Relaxed structures: F-43m ZnSe(110) on I-42m Cu2HgGeS4(001)

4 cells of ZnSe(110) on 3 of Cu2HgGeS4(001), with [1-10] along [110]; the film is strained by +3.2% and −2.7% in the plane and −0.7% along its normal. The learned potential PET-MAD placed the film on the substrate, for up to three pairs of terminations. DFT then relaxed up to 6 Å on each side of the interface, with the rest of the substrate held and the rest of the film rigid, and the same atoms of each slab alone.

The interface (30 Cu, 15 Ge, 15 Hg, 60 S, 40 Se and 40 Zn atoms), relaxed in r2SCAN+rVV10:
200
Lattice="5.4911 5.4911 0 -10.9823 5.4911 0 0 0 57.6" pbc="T T F"
Cu -5.49 2.759 6.628
Cu 0.001 2.759 6.628
Cu -5.49 8.25 6.628
S -1.653 1.436 6.759
S -3.825 4.066 6.759
S 1.667 4.066 6.759
S -7.144 6.927 6.759
S -1.653 6.927 6.759
S -3.825 9.557 6.759
Hg -5.493 5.491 8.095
Hg -0.002 5.491 8.095
Hg 5.489 5.491 8.095
Ge -2.745 2.746 8.223
Ge 2.746 2.746 8.223
Ge -2.745 8.237 8.223
S 1.494 1.497 9.616
S -6.979 3.991 9.617
S -1.488 3.991 9.617
S -3.997 6.988 9.616
S 1.494 6.988 9.616
S -6.979 9.482 9.617
Cu 0.002 2.743 10.803
Cu -8.234 5.487 10.791
Cu -2.743 5.487 10.791
Cu 2.748 5.487 10.791
Cu -5.49 8.234 10.803
Cu 0.002 8.234 10.803
S -1.236 1.236 11.992
S -4.255 4.255 11.992
S 1.236 4.256 11.992
S -6.727 6.727 11.992
S -1.236 6.727 11.992
S -4.255 9.747 11.992
Ge 0 0 13.407
Hg -2.746 2.746 13.407
Hg 2.746 2.746 13.407
Ge -5.491 5.491 13.407
Ge 0 5.491 13.407
Hg -2.746 8.237 13.407
S 1.236 1.236 14.822
S -6.727 4.255 14.822
S -1.236 4.255 14.822
S 4.255 4.256 14.822
S -4.255 6.727 14.822
S 1.236 6.727 14.822
Cu -5.491 2.746 16.017
Cu 0 2.746 16.017
Cu -8.237 5.491 16.017
Cu -2.746 5.491 16.017
Cu 2.746 5.491 16.017
Cu -5.491 8.237 16.017
S -1.51 1.51 17.212
S -3.981 3.981 17.212
S 1.51 3.981 17.212
S -7.001 7.001 17.212
S -1.51 7.001 17.212
S -3.981 9.472 17.212
Hg 0 0 18.627
Ge -2.746 2.746 18.627
Ge 2.746 2.746 18.627
Hg -5.491 5.491 18.627
Hg 0 5.491 18.627
Ge -2.746 8.237 18.627
S 1.51 1.51 20.042
S -7.001 3.981 20.042
S -1.51 3.981 20.042
S 3.981 3.981 20.042
S -3.981 7.001 20.042
S 1.51 7.001 20.042
Cu -5.491 2.746 21.237
Cu 0 2.746 21.237
Cu -8.237 5.491 21.237
Cu -2.746 5.491 21.237
Cu 2.746 5.491 21.237
Cu -5.491 8.237 21.237
S -1.236 1.236 22.432
S -4.255 4.255 22.432
S 1.236 4.256 22.432
S -6.727 6.727 22.432
S -1.236 6.727 22.432
S -4.255 9.747 22.432
Ge 0 0 23.847
Hg -2.746 2.746 23.847
Hg 2.746 2.746 23.847
Ge -5.491 5.491 23.847
Ge 0 5.491 23.847
Hg -2.746 8.237 23.847
S 1.236 1.236 25.262
S -6.727 4.255 25.262
S -1.236 4.255 25.262
S 4.255 4.256 25.262
S -4.255 6.727 25.262
S 1.236 6.727 25.262
Cu -5.478 2.76 26.392
Cu -2.742 5.499 26.418
Cu 0.019 2.759 26.472
Cu -8.238 5.494 26.472
Cu 2.752 5.491 26.487
Cu -5.518 8.211 26.479
S -3.967 3.964 27.541
S -1.511 7.043 27.528
S -1.429 1.462 27.683
S 1.547 3.944 27.726
S -7.033 7.001 27.721
S -4.049 9.518 27.654
Hg -0.051 5.501 28.948
Ge -2.708 2.782 28.957
Hg -5.426 5.483 29.047
Ge -2.757 8.237 28.96
Ge -8.216 8.22 29.225
Hg -5.494 10.93 29.264
S -1.669 4.159 30.337
S -3.783 6.86 30.347
S -7.111 4.081 30.375
S 1.627 6.908 30.359
Cu 0 8.228 30.631
S 1.471 1.509 30.735
S 3.94 3.987 30.675
Cu -5.334 8.189 31.181
Cu -0.178 2.823 31.312
Se 0.674 4.832 32.921
Se -6.296 6.379 32.904
Zn -8.684 6.107 32.975
Se -3.695 9.238 32.969
Se -1.913 2.104 33.077
Zn 1.21 7.174 33.08
Zn -1.589 4.42 33.511
Zn -5.905 8.632 33.608
Se -5.581 2.905 34.806
Zn -2.548 8.186 34.838
Zn -5.334 5.342 34.87
Se 1.302 1.585 35.013
Zn 1.505 3.995 35.034
Se -2.912 5.751 34.959
Zn -1.082 1.25 35.144
Se 3.902 4.37 35.204
Se -6.264 6.336 36.944
Zn 0.847 7.466 36.915
Se -3.51 9.111 36.942
Se -2.219 2.308 37.016
Zn -1.89 4.723 36.966
Se 0.519 5.047 36.996
Zn -8.683 6.04 36.983
Zn -5.92 8.746 37.043
Zn -1.168 1.256 38.954
Se 1.248 1.585 38.954
Se -5.616 2.958 38.954
Zn 1.578 4.001 38.954
Se 3.993 4.331 38.954
Zn -5.286 5.374 38.954
Se -2.871 5.704 38.954
Zn -2.541 8.12 38.954
Se -2.184 2.272 40.936
Zn -1.854 4.688 40.937
Se 0.561 5.017 40.936
Zn -8.718 6.06 40.937
Se -6.303 6.39 40.936
Zn 0.891 7.433 40.937
Zn -5.973 8.806 40.937
Se -3.557 9.136 40.936
Zn -1.168 1.256 42.919
Se 1.248 1.585 42.919
Se -5.616 2.958 42.919
Zn 1.578 4.001 42.919
Se 3.993 4.331 42.919
Zn -5.286 5.374 42.919
Se -2.871 5.704 42.919
Zn -2.541 8.12 42.919
Se -2.184 2.272 44.901
Zn -1.854 4.688 44.902
Se 0.561 5.017 44.901
Zn -8.718 6.06 44.902
Se -6.303 6.39 44.901
Zn 0.891 7.433 44.902
Zn -5.973 8.806 44.902
Se -3.557 9.136 44.901
Zn -1.159 1.249 46.854
Se 1.261 1.573 46.898
Se -5.603 2.946 46.898
Zn 1.587 3.994 46.854
Se 4.007 4.318 46.898
Zn -5.277 5.367 46.854
Se -2.857 5.691 46.898
Zn -2.531 8.113 46.854
Se -2.187 2.273 48.839
Se 0.559 5.019 48.839
Se -6.305 6.392 48.839
Se -3.56 9.137 48.839
Zn -1.862 4.696 48.944
Zn -8.726 6.069 48.944
Zn 0.884 7.442 48.944
Zn -5.98 8.815 48.944
Zn -0.875 0.959 50.337
Zn 1.871 3.705 50.337
Zn -4.993 5.077 50.337
Zn -2.248 7.823 50.337
Se 1.33 1.501 50.989
Se -5.534 2.874 50.989
Se 4.076 4.247 50.989
Se -2.788 5.619 50.989

The strained slab of F-43m ZnSe(110) alone (40 Se and 40 Zn atoms), relaxed in r2SCAN+rVV10:
80
Lattice="5.4911 5.4911 0 -10.9823 5.4911 0 0 0 32" pbc="T T F"
Se -2.097 2.182 6.938
Se 0.65 4.927 6.937
Se -6.215 6.3 6.939
Se -3.47 9.046 6.941
Zn -1.554 4.385 7.59
Zn -8.419 5.758 7.591
Zn 1.191 7.129 7.59
Zn -5.674 8.503 7.591
Zn -1.17 1.259 8.984
Zn 1.576 4.004 8.984
Zn -5.289 5.377 8.985
Zn -2.542 8.123 8.984
Se 1.251 1.582 9.088
Se -5.612 2.955 9.088
Se 3.996 4.327 9.089
Se -2.868 5.7 9.088
Se -2.164 2.253 11.03
Se 0.581 4.998 11.03
Se -6.283 6.371 11.031
Se -3.538 9.117 11.03
Zn -1.84 4.675 11.074
Zn -8.704 6.048 11.074
Zn 0.907 7.42 11.074
Zn -5.958 8.793 11.074
Zn -1.165 1.252 13.028
Se 1.251 1.582 13.027
Se -5.613 2.955 13.027
Zn 1.581 3.998 13.028
Se 3.997 4.328 13.027
Zn -5.283 5.371 13.028
Se -2.867 5.701 13.027
Zn -2.537 8.116 13.028
Se -2.181 2.269 15.01
Zn -1.851 4.684 15.01
Se 0.565 5.014 15.01
Zn -8.715 6.057 15.01
Se -6.299 6.387 15.01
Zn 0.894 7.43 15.01
Zn -5.969 8.803 15.01
Se -3.554 9.133 15.01
Zn -1.165 1.252 16.993
Se 1.251 1.582 16.992
Se -5.613 2.955 16.992
Zn 1.581 3.998 16.993
Se 3.997 4.328 16.992
Zn -5.283 5.371 16.993
Se -2.867 5.701 16.992
Zn -2.537 8.116 16.993
Se -2.181 2.269 18.975
Zn -1.851 4.684 18.975
Se 0.565 5.014 18.975
Zn -8.715 6.057 18.975
Se -6.299 6.387 18.975
Zn 0.894 7.43 18.975
Zn -5.969 8.803 18.975
Se -3.554 9.133 18.975
Zn -1.155 1.246 20.927
Zn 1.59 3.991 20.927
Zn -5.274 5.364 20.927
Zn -2.528 8.11 20.927
Se 1.265 1.57 20.972
Se -5.599 2.942 20.972
Se 4.01 4.315 20.972
Se -2.854 5.688 20.972
Se -2.183 2.27 22.913
Se 0.562 5.016 22.913
Se -6.302 6.389 22.913
Se -3.556 9.134 22.913
Zn -1.859 4.693 23.017
Zn -8.723 6.066 23.017
Zn 0.887 7.439 23.017
Zn -5.977 8.812 23.017
Zn -0.872 0.956 24.411
Zn 1.874 3.702 24.411
Zn -4.99 5.074 24.411
Zn -2.244 7.82 24.411
Se 1.333 1.498 25.063
Se -5.53 2.871 25.063
Se 4.079 4.243 25.063
Se -2.785 5.616 25.063
